Relaxed structures: Pbcn BiVO4(001) on P63/mmc AgAlO2(11-20)

1 cell of BiVO4(001) on 1 of AgAlO2(11-20), with [100] along [1-100]; the film is strained by +2.5% and −0.9% in the plane and +0.4% along its normal. The learned potential PET-MAD placed the film on the substrate, for up to three pairs of terminations. DFT then relaxed up to 6 Å on each side of the interface, with the rest of the substrate held and the rest of the film rigid, and the same atoms of each slab alone.

The interface (26 Ag, 26 Al, 14 Bi, 108 O and 14 V atoms), relaxed in r2SCAN+rVV10:
188
Lattice="4.9696 0 0 0 12.2236 0 0 0 50.4" pbc="T T F"
Ag 3.475 3.053 6.914
Ag 1.503 9.163 6.915
O 3.514 0.934 6.976
O 3.511 5.17 6.98
O 1.46 7.045 6.977
O 1.459 11.281 6.983
Al 0.001 6.108 7.279
Al 0.001 12.221 7.279
Al 2.485 6.11 8.335
Al 2.485 12.222 8.333
Ag 0.902 3.055 8.411
Ag 4.072 9.167 8.41
O 0.892 0.98 8.497
O 0.891 5.129 8.498
O 4.079 7.09 8.496
O 4.079 11.242 8.499
O 3.331 0.947 9.879
Ag 3.35 3.056 9.861
O 3.33 5.163 9.88
O 1.64 7.058 9.879
Ag 1.623 9.167 9.861
O 1.639 11.276 9.879
Al 4.969 0 9.955
Al 4.969 6.112 9.954
Al 2.484 0.001 11.307
O 0.833 0.955 11.343
Ag 0.843 3.057 11.316
O 0.832 5.155 11.343
Al 2.485 6.112 11.308
O 4.137 7.067 11.343
Ag 4.129 9.168 11.316
O 4.136 11.268 11.344
Al 0 0 12.762
O 3.313 0.954 12.762
Ag 3.313 3.056 12.762
O 3.313 5.158 12.762
Al 0 6.112 12.762
O 1.657 7.065 12.762
Ag 1.657 9.168 12.762
O 1.657 11.27 12.762
Al 2.485 0 14.197
O 0.828 0.954 14.197
Ag 0.828 3.056 14.197
O 0.828 5.158 14.197
Al 2.485 6.112 14.197
O 4.141 7.065 14.197
Ag 4.141 9.168 14.197
O 4.141 11.27 14.197
Al 0 0 15.632
O 3.313 0.954 15.632
Ag 3.313 3.056 15.632
O 3.313 5.158 15.632
Al 0 6.112 15.632
O 1.657 7.065 15.632
Ag 1.657 9.168 15.632
O 1.657 11.27 15.632
Al 2.485 0 17.066
O 0.828 0.954 17.066
Ag 0.828 3.056 17.066
O 0.828 5.158 17.066
Al 2.485 6.112 17.066
O 4.141 7.065 17.066
Ag 4.141 9.168 17.066
O 4.141 11.27 17.066
Al 0 0 18.501
O 3.313 0.954 18.501
Ag 3.313 3.056 18.501
O 3.313 5.158 18.501
Al 0 6.112 18.501
O 1.657 7.065 18.501
Ag 1.657 9.168 18.501
O 1.657 11.27 18.501
O 0.851 0.951 19.933
O 0.815 5.159 19.922
Al 2.468 6.104 19.937
O 4.119 7.062 19.933
O 4.155 11.27 19.922
Al 2.502 12.216 19.937
Ag 0.833 3.055 19.957
Ag 4.138 9.167 19.957
Al 4.934 6.102 21.329
Al 0.037 12.214 21.329
O 3.351 0.953 21.385
Ag 3.32 3.053 21.416
O 3.28 5.147 21.384
O 1.619 7.065 21.385
Ag 1.651 9.165 21.416
O 1.691 11.259 21.385
O 0.821 5.1 22.714
O 4.15 11.211 22.714
Al 2.549 0.024 22.833
O 0.89 0.906 22.788
Al 2.421 6.136 22.832
O 4.081 7.018 22.789
Ag 0.843 2.998 22.87
Ag 4.128 9.109 22.87
Al 4.933 5.928 24.077
Al 0.038 12.039 24.077
O 3.599 0.954 24.27
O 1.373 7.066 24.27
Ag 3.358 3.125 24.352
O 3.256 5.303 24.356
Ag 1.614 9.237 24.353
O 1.715 11.415 24.357
O 0.608 4.81 25.412
O 4.362 10.921 25.411
O 1.454 2.034 25.583
O 3.519 8.144 25.583
Bi 2.652 0.263 26.23
Bi 2.32 6.373 26.229
V 0.759 3.383 26.443
V 4.213 9.493 26.442
O 4.258 2.746 26.986
O 0.716 8.859 26.985
O 1.709 3.949 27.684
O 3.264 10.059 27.685
O 4.2 5.599 27.861
O 0.774 11.711 27.859
O 2.398 1.449 28.366
O 2.572 7.558 28.366
Bi 3.544 3.211 29.136
Bi 1.429 9.321 29.135
V 1.211 0.474 29.157
V 3.761 6.586 29.158
O 4.817 1.365 29.842
O 0.154 7.478 29.843
O 3.051 5.595 30.32
O 1.921 11.709 30.321
O 0.555 4.15 30.652
O 4.414 10.262 30.652
O 2.484 2.198 30.944
O 2.489 8.308 30.944
Bi 3.73 0.427 31.779
V 1.243 3.131 31.777
Bi 1.242 6.538 31.781
V 3.729 9.242 31.777
O 4.929 2.251 32.634
O 0.048 8.366 32.633
O 1.974 4.114 32.914
O 2.999 10.226 32.915
O 4.464 5.616 33.274
O 0.51 11.722 33.275
O 2.531 1.356 33.56
O 2.44 7.465 33.561
V 1.244 0.479 34.416
Bi 3.729 3.186 34.416
V 3.727 6.59 34.418
Bi 1.242 9.299 34.416
O 4.927 1.358 35.27
O 0.037 7.472 35.276
O 2.996 5.606 35.556
O 1.978 11.724 35.558
O 0.507 4.111 35.914
O 4.461 10.225 35.915
O 2.533 2.256 36.199
O 2.438 8.368 36.2
Bi 3.73 0.427 37.055
V 1.243 3.131 37.053
Bi 1.242 6.538 37.058
V 3.729 9.242 37.053
O 4.929 2.251 37.91
O 0.048 8.366 37.909
O 1.943 4.181 38.143
O 3.029 10.291 38.145
O 4.418 5.503 38.535
O 0.557 11.613 38.536
O 2.477 1.385 38.809
O 2.495 7.492 38.808
V 1.256 0.451 39.626
V 3.716 6.561 39.627
Bi 3.757 3.285 39.732
Bi 1.218 9.401 39.73
O 4.882 1.28 40.469
O 0.088 7.391 40.471
O 2.951 5.581 40.748
O 2.024 11.7 40.749
O 0.394 4.032 41.198
O 4.579 10.146 41.197
O 2.642 2.283 41.62
O 2.335 8.391 41.618
Bi 3.831 0.54 42.217
Bi 1.14 6.655 42.216
V 1.218 3.121 42.411
V 3.755 9.232 42.409
O 0.26 1.897 43.175
O 4.716 8.011 43.18
O 1.726 4.222 43.484
O 3.238 10.331 43.48

The strained slab of Pbcn BiVO4(001) alone (14 Bi, 56 O and 14 V atoms), relaxed in r2SCAN+rVV10:
84
Lattice="4.9696 0 0 0 12.2236 0 0 0 32" pbc="T T F"
O 0.735 4.202 6.939
O 4.233 10.314 6.938
O 2.228 1.895 7.249
O 2.744 8.005 7.25
V 1.254 3.108 8.01
V 3.717 9.219 8.009
Bi 3.615 0.523 8.22
Bi 1.355 6.634 8.221
O 4.795 2.272 8.796
O 0.177 8.386 8.796
O 2.069 4.037 9.224
O 2.901 10.148 9.224
O 4.5 5.592 9.67
O 0.471 11.701 9.67
O 2.571 1.287 9.95
O 2.399 7.399 9.95
Bi 3.683 3.29 10.686
Bi 1.288 9.4 10.685
V 1.228 0.46 10.8
V 3.743 6.572 10.801
O 4.959 1.383 11.601
O 0.011 7.495 11.603
O 3.047 5.505 11.886
O 1.924 11.619 11.888
O 0.543 4.192 12.274
O 4.425 10.303 12.274
O 2.508 2.246 12.485
O 2.463 8.356 12.486
Bi 3.729 0.437 13.367
V 1.242 3.141 13.364
Bi 1.242 6.548 13.369
V 3.728 9.252 13.365
O 4.929 2.261 14.221
O 0.047 8.376 14.221
O 1.973 4.125 14.502
O 2.998 10.237 14.503
O 4.464 5.626 14.861
O 0.509 11.732 14.863
O 2.53 1.366 15.148
O 2.44 7.476 15.149
V 1.243 0.489 16.003
Bi 3.729 3.196 16.004
V 3.727 6.601 16.006
Bi 1.241 9.309 16.004
O 4.926 1.369 16.858
O 0.036 7.483 16.864
O 2.995 5.617 17.144
O 1.977 11.734 17.145
O 0.507 4.121 17.502
O 4.46 10.236 17.503
O 2.532 2.266 17.786
O 2.438 8.378 17.788
Bi 3.729 0.437 18.643
V 1.242 3.141 18.641
Bi 1.242 6.548 18.646
V 3.728 9.252 18.641
O 4.929 2.261 19.498
O 0.047 8.376 19.497
O 1.942 4.191 19.731
O 3.028 10.302 19.733
O 4.418 5.514 20.123
O 0.557 11.623 20.124
O 2.476 1.395 20.397
O 2.495 7.502 20.396
V 1.255 0.461 21.213
V 3.716 6.571 21.215
Bi 3.756 3.295 21.32
Bi 1.217 9.412 21.318
O 4.881 1.29 22.057
O 0.088 7.402 22.059
O 2.951 5.592 22.336
O 2.024 11.711 22.337
O 0.393 4.042 22.786
O 4.578 10.156 22.785
O 2.642 2.293 23.208
O 2.334 8.401 23.206
Bi 3.831 0.55 23.805
Bi 1.139 6.665 23.804
V 1.218 3.132 23.999
V 3.754 9.242 23.997
O 0.259 1.907 24.763
O 4.715 8.021 24.768
O 1.726 4.232 25.072
O 3.237 10.341 25.068
